Relaxed structures from a DFT study of gaseous TiCl; name: titanium monochloride

They can include metastable forms and fragments. An ion may have rearranged or come apart. Learned potentials proposed many of the starting structures.

The neutral form of TiCl (1 Cl and 1 Ti atoms, quartet), relaxed in ωB97X-D3(BJ):
2
pbc="F F F"
Ti 0.747 0.845 0.088
Cl -0.747 -0.845 -0.088

The cation of TiCl (1 Cl and 1 Ti atoms, charge +1, triplet), relaxed in ωB97X-D3(BJ):
2
pbc="F F F"
Ti 0.743 0.792 0.059
Cl -0.743 -0.792 -0.059

The anion of TiCl (1 Cl and 1 Ti atoms, charge -1, triplet), relaxed in ωB97X-D3(BJ):
2
pbc="F F F"
Ti 0.799 0.873 0.078
Cl -0.799 -0.873 -0.078
